Relaxed structures from a DFT study of CH3N(C)CH2CH2NCH adsorbed on Al/Ni-terminated NiAl(110)

They can include metastable forms and reference structures, such as a clean host or a free molecule. Learned potentials proposed many of the starting structures, and made any amorphous part.

A slab (Al32C5H8N2Ni32), relaxed in rev-vdW-DF2 with the first 32 atoms held:
79
Lattice="9.9787 0 0 -3.3262 9.408 0 0 0 25" pbc="T T F"
Ni 0 0 6
Al 2.495 0 6
Ni 4.989 0 6
Al 7.484 0 6
Al -0.832 2.352 6
Ni 1.663 2.352 6
Al 4.158 2.352 6
Ni 6.652 2.352 6
Ni -1.663 4.704 6
Al 0.832 4.704 6
Ni 3.326 4.704 6
Al 5.821 4.704 6
Al -2.495 7.056 6
Ni 0 7.056 6
Al 2.495 7.056 6
Ni 4.989 7.056 6
Al 0.832 1.176 8.037
Ni 3.326 1.176 8.037
Al 5.821 1.176 8.037
Ni 8.316 1.176 8.037
Ni 0 3.528 8.037
Al 2.495 3.528 8.037
Ni 4.989 3.528 8.037
Al 7.484 3.528 8.037
Al -0.832 5.88 8.037
Ni 1.663 5.88 8.037
Al 4.158 5.88 8.037
Ni 6.653 5.88 8.037
Ni -1.663 8.232 8.037
Al 0.832 8.232 8.037
Ni 3.326 8.232 8.037
Al 5.821 8.232 8.037
Al 7.474 0.005 10.047
Ni 9.971 0 10.015
Al 9.13 2.336 10.048
Ni -1.634 4.704 10.028
Al 5.839 4.727 10.027
Ni 0.027 7.022 10.044
Al -2.483 7.066 10.03
Ni 5.006 7.085 10.004
Ni 4.98 0.007 10.061
Al 4.157 2.329 10.059
Ni 6.61 2.347 10.066
Ni 1.664 2.364 10.099
Al 0.855 4.694 10.087
Ni 3.326 4.675 10.094
Al 2.499 7.043 10.097
Al -0.838 9.395 10.056
Ni 8.27 1.164 11.989
Ni -0.122 3.501 12.041
Ni 5.056 3.642 12.025
Ni 6.7 5.922 11.963
Ni -1.671 8.194 11.981
Ni 3.346 8.284 11.995
Ni 3.257 1.017 12.126
Al 0.783 1.138 12.144
Al 2.585 3.432 12.11
Al 7.465 3.539 12.145
Al -0.832 5.886 12.115
Al 4.233 5.962 12.074
Al 5.792 1.184 12.202
Ni 1.719 5.927 12.185
Al 0.846 8.189 12.163
Al 5.828 8.249 12.175
C 4.186 2.364 13.187
C 0.583 4.661 13.463
N 1.933 4.405 13.634
H 0.102 5.041 14.387
N 3.971 2.535 14.531
H 4.658 4.491 14.541
H 3.713 0.513 14.995
C 2.517 4.522 14.985
C 3.917 3.888 15.087
H 2.241 1.484 15.196
C 3.34 1.49 15.328
H 2.584 5.585 15.281
H 1.827 4.021 15.686
H 4.203 3.859 16.152
H 3.577 1.643 16.392

A slab (Al32C5H8N2Ni32), relaxed in rev-vdW-DF2 with the first 32 atoms held:
79
Lattice="9.9787 0 0 -3.3262 9.408 0 0 0 25" pbc="T T F"
Ni 0 0 6
Al 2.495 0 6
Ni 4.989 0 6
Al 7.484 0 6
Al -0.832 2.352 6
Ni 1.663 2.352 6
Al 4.158 2.352 6
Ni 6.652 2.352 6
Ni -1.663 4.704 6
Al 0.832 4.704 6
Ni 3.326 4.704 6
Al 5.821 4.704 6
Al -2.495 7.056 6
Ni 0 7.056 6
Al 2.495 7.056 6
Ni 4.989 7.056 6
Al 0.832 1.176 8.037
Ni 3.326 1.176 8.037
Al 5.821 1.176 8.037
Ni 8.316 1.176 8.037
Ni 0 3.528 8.037
Al 2.495 3.528 8.037
Ni 4.989 3.528 8.037
Al 7.484 3.528 8.037
Al -0.832 5.88 8.037
Ni 1.663 5.88 8.037
Al 4.158 5.88 8.037
Ni 6.653 5.88 8.037
Ni -1.663 8.232 8.037
Al 0.832 8.232 8.037
Ni 3.326 8.232 8.037
Al 5.821 8.232 8.037
Al -0.798 2.357 10.049
Ni 1.683 2.36 10.037
Al 0.849 4.714 10.034
Ni 0 7.052 10.028
Al -0.837 9.407 10.046
Ni 1.664 9.373 10.014
Al 4.148 9.382 10.022
Ni 9.954 0.008 10.056
Al 4.171 2.359 10.078
Ni 6.689 2.359 10.09
Ni 3.361 4.692 10.058
Al 5.834 4.687 10.079
Ni 8.302 4.706 10.086
Al 2.499 7.048 10.073
Ni 4.993 7.044 10.075
Al -2.49 7.06 10.062
Ni 3.299 1.141 11.983
Al 5.735 1.144 12.002
Ni 8.325 1.103 11.992
Ni 0.084 3.577 11.967
Ni 1.647 5.849 11.991
Ni -1.639 8.255 11.989
Al 4.111 5.891 12.127
Ni 6.612 5.918 12.058
Ni 3.356 8.235 12.136
Al 0.833 1.186 12.163
Al 7.657 3.442 12.159
Al 2.512 3.51 12.192
Ni 4.979 3.512 12.158
Al -0.828 5.895 12.161
Al 0.828 8.208 12.15
Al 5.875 8.213 12.165
C 7.293 0.214 13.294
C 5.881 4.862 13.518
N 6.47 3.623 13.672
H 5.348 5.207 14.427
N 7.039 0.516 14.582
H 8.386 2.107 14.713
C 6.397 2.941 14.986
H 2.792 8.088 14.95
C 7.425 1.811 15.163
H 5.37 2.57 15.154
C 2.867 9.075 15.421
H 5.176 0.091 15.51
H 6.605 3.703 15.757
H 7.579 1.66 16.244
H 3.305 8.985 16.427

A slab (Al32C5H8N2Ni32), relaxed in rev-vdW-DF2 with the first 32 atoms held:
79
Lattice="9.9787 0 0 -3.3262 9.408 0 0 0 25" pbc="T T F"
Ni 0 0 6
Al 2.495 0 6
Ni 4.989 0 6
Al 7.484 0 6
Al -0.832 2.352 6
Ni 1.663 2.352 6
Al 4.158 2.352 6
Ni 6.652 2.352 6
Ni -1.663 4.704 6
Al 0.832 4.704 6
Ni 3.326 4.704 6
Al 5.821 4.704 6
Al -2.495 7.056 6
Ni 0 7.056 6
Al 2.495 7.056 6
Ni 4.989 7.056 6
Al 0.832 1.176 8.037
Ni 3.326 1.176 8.037
Al 5.821 1.176 8.037
Ni 8.316 1.176 8.037
Ni 0 3.528 8.037
Al 2.495 3.528 8.037
Ni 4.989 3.528 8.037
Al 7.484 3.528 8.037
Al -0.832 5.88 8.037
Ni 1.663 5.88 8.037
Al 4.158 5.88 8.037
Ni 6.653 5.88 8.037
Ni -1.663 8.232 8.037
Al 0.832 8.232 8.037
Ni 3.326 8.232 8.037
Al 5.821 8.232 8.037
Al 7.468 0.018 10.031
Ni 1.677 2.339 10.022
Al 4.156 2.324 10.041
Al -0.811 2.366 10.015
Ni 6.658 2.376 10.032
Al 0.858 4.688 10.045
Ni 8.306 4.727 10.05
Al 2.49 7.034 10.023
Ni 1.66 9.384 10.025
Ni 6.629 9.404 10.03
Ni 3.388 4.698 10.105
Al 5.838 4.726 10.115
Ni 5.007 7.042 10.109
Ni -0.009 7.055 10.052
Al 7.478 7.056 10.101
Al -0.844 9.387 10.066
Ni 8.339 1.262 11.926
Ni 3.278 8.213 11.923
Ni 3.341 1.129 11.981
Ni 5.016 3.375 12.029
Ni 0.049 3.484 11.976
Ni 1.708 5.836 11.977
Al 0.859 1.142 12.123
Al 5.85 1.12 12.145
Al 7.535 3.531 12.09
Ni -1.518 8.124 12.104
Al 5.685 8.366 12.09
Al 2.522 3.476 12.16
Al -0.698 5.807 12.151
Al 4.107 5.931 12.207
Al 0.889 8.199 12.171
Ni 6.859 5.959 12.284
C 5.964 4.362 13.434
C 7.113 7.9 13.367
N 5.334 5.568 13.691
H 6.463 3.958 14.34
N 7.047 7.767 14.699
H 5.008 8.18 14.783
C 5.304 6.043 15.081
H -0.895 7.98 15.086
C 5.73 7.507 15.273
H 4.273 5.937 15.461
H -1.54 6.369 15.506
C -1.758 7.453 15.511
H 5.955 5.386 15.684
H 5.738 7.729 16.352
H -1.923 7.783 16.547

A slab (Al32C5H8N2Ni32), relaxed in rev-vdW-DF2 with the first 32 atoms held:
79
Lattice="9.9787 0 0 -3.3262 9.408 0 0 0 25" pbc="T T F"
Ni 0 0 6
Al 2.495 0 6
Ni 4.989 0 6
Al 7.484 0 6
Al -0.832 2.352 6
Ni 1.663 2.352 6
Al 4.158 2.352 6
Ni 6.652 2.352 6
Ni -1.663 4.704 6
Al 0.832 4.704 6
Ni 3.326 4.704 6
Al 5.821 4.704 6
Al -2.495 7.056 6
Ni 0 7.056 6
Al 2.495 7.056 6
Ni 4.989 7.056 6
Al 0.832 1.176 8.037
Ni 3.326 1.176 8.037
Al 5.821 1.176 8.037
Ni 8.316 1.176 8.037
Ni 0 3.528 8.037
Al 2.495 3.528 8.037
Ni 4.989 3.528 8.037
Al 7.484 3.528 8.037
Al -0.832 5.88 8.037
Ni 1.663 5.88 8.037
Al 4.158 5.88 8.037
Ni 6.653 5.88 8.037
Ni -1.663 8.232 8.037
Al 0.832 8.232 8.037
Ni 3.326 8.232 8.037
Al 5.821 8.232 8.037
Ni 0.01 0.013 10.017
Al 7.503 0.02 10.024
Ni 1.646 2.345 10.018
Al 4.141 2.34 10.039
Al 9.139 2.354 10.04
Al -2.482 7.069 10.044
Al -0.823 9.401 10.037
Ni 1.675 9.392 10.014
Ni 6.633 2.37 10.057
Al 0.837 4.695 10.067
Ni 3.358 4.727 10.14
Al 5.824 4.702 10.069
Ni 8.283 4.694 10.059
Ni 0.036 7.028 10.06
Al 2.502 7.034 10.087
Ni 4.986 7.036 10.103
Ni 3.393 8.317 11.919
Ni 3.307 1.143 11.976
Ni 8.321 1.2 11.979
Ni -0.041 3.496 11.978
Ni -1.637 8.268 11.975
Al 5.815 1.131 12.139
Ni 4.943 3.401 12.063
Al 2.462 3.488 12.117
Al -0.853 5.883 12.138
Ni 1.561 5.897 12.109
Ni 6.714 5.985 12.083
Al 0.828 8.256 12.131
Al 5.864 8.295 12.127
Al 0.832 1.181 12.175
Al 7.481 3.509 12.169
Al 4.254 5.878 12.229
C 5.921 4.633 13.208
C 2.241 6.09 13.855
N 3.544 6.173 14.019
N 5.787 4.646 14.566
H 6.256 6.657 14.713
H 1.631 6.131 14.781
H 5.726 2.572 14.855
H 4.189 3.39 15.207
C 5.289 3.48 15.29
C 5.654 5.922 15.268
C 4.182 6.364 15.323
H 4.144 7.434 15.599
H 3.622 5.799 16.088
H 6.053 5.833 16.291
H 5.571 3.56 16.351

A slab (Al32C5H8N2Ni32), relaxed in rev-vdW-DF2 with the first 32 atoms held:
79
Lattice="9.9787 0 0 -3.3262 9.408 0 0 0 25" pbc="T T F"
Ni 0 0 6
Al 2.495 0 6
Ni 4.989 0 6
Al 7.484 0 6
Al -0.832 2.352 6
Ni 1.663 2.352 6
Al 4.158 2.352 6
Ni 6.652 2.352 6
Ni -1.663 4.704 6
Al 0.832 4.704 6
Ni 3.326 4.704 6
Al 5.821 4.704 6
Al -2.495 7.056 6
Ni 0 7.056 6
Al 2.495 7.056 6
Ni 4.989 7.056 6
Al 0.832 1.176 8.037
Ni 3.326 1.176 8.037
Al 5.821 1.176 8.037
Ni 8.316 1.176 8.037
Ni 0 3.528 8.037
Al 2.495 3.528 8.037
Ni 4.989 3.528 8.037
Al 7.484 3.528 8.037
Al -0.832 5.88 8.037
Ni 1.663 5.88 8.037
Al 4.158 5.88 8.037
Ni 6.653 5.88 8.037
Ni -1.663 8.232 8.037
Al 0.832 8.232 8.037
Ni 3.326 8.232 8.037
Al 5.821 8.232 8.037
Al -0.808 2.368 10.032
Ni 1.673 2.378 10.032
Al 4.175 2.361 10.038
Ni -1.66 4.694 10.045
Ni 3.331 4.711 10.033
Al 5.816 4.686 10.031
Al 2.482 7.043 10.034
Ni 1.651 9.407 10.019
Al 4.139 9.387 10.045
Al 2.483 0.002 10.052
Ni 6.69 2.345 10.05
Al 0.825 4.711 10.078
Ni 5.003 7.047 10.072
Al -2.495 7.07 10.095
Ni -0.035 7.079 10.085
Ni 6.614 9.394 10.134
Ni 6.61 5.81 11.943
Ni 3.379 1.212 11.951
Ni 8.291 1.208 11.974
Ni 4.998 3.518 11.986
Ni 1.681 5.891 11.988
Ni 3.278 8.182 11.959
Al 0.914 1.182 12.052
Al 5.827 1.16 12.136
Ni -1.572 8.22 12.11
Ni 0.044 3.518 12.16
Al 2.529 3.54 12.157
Al 7.467 3.543 12.163
Al -0.823 5.85 12.162
Al 4.146 5.864 12.184
Al 0.869 8.237 12.156
Al 5.718 8.225 12.277
C -0.728 2.175 13.281
C -2.223 8.547 13.847
N 6.461 8.53 14.081
H 7.598 0.756 14.59
N -0.683 1.952 14.61
H -1.575 8.803 14.711
H 0.761 3.426 14.923
C 8.486 0.895 15.224
C 5.901 8.957 15.353
C 0.138 2.749 15.52
H 5.169 8.209 15.705
H 0.781 2.096 16.132
H 6.715 9.024 16.097
H 8.165 1.221 16.227
H -0.505 3.345 16.191
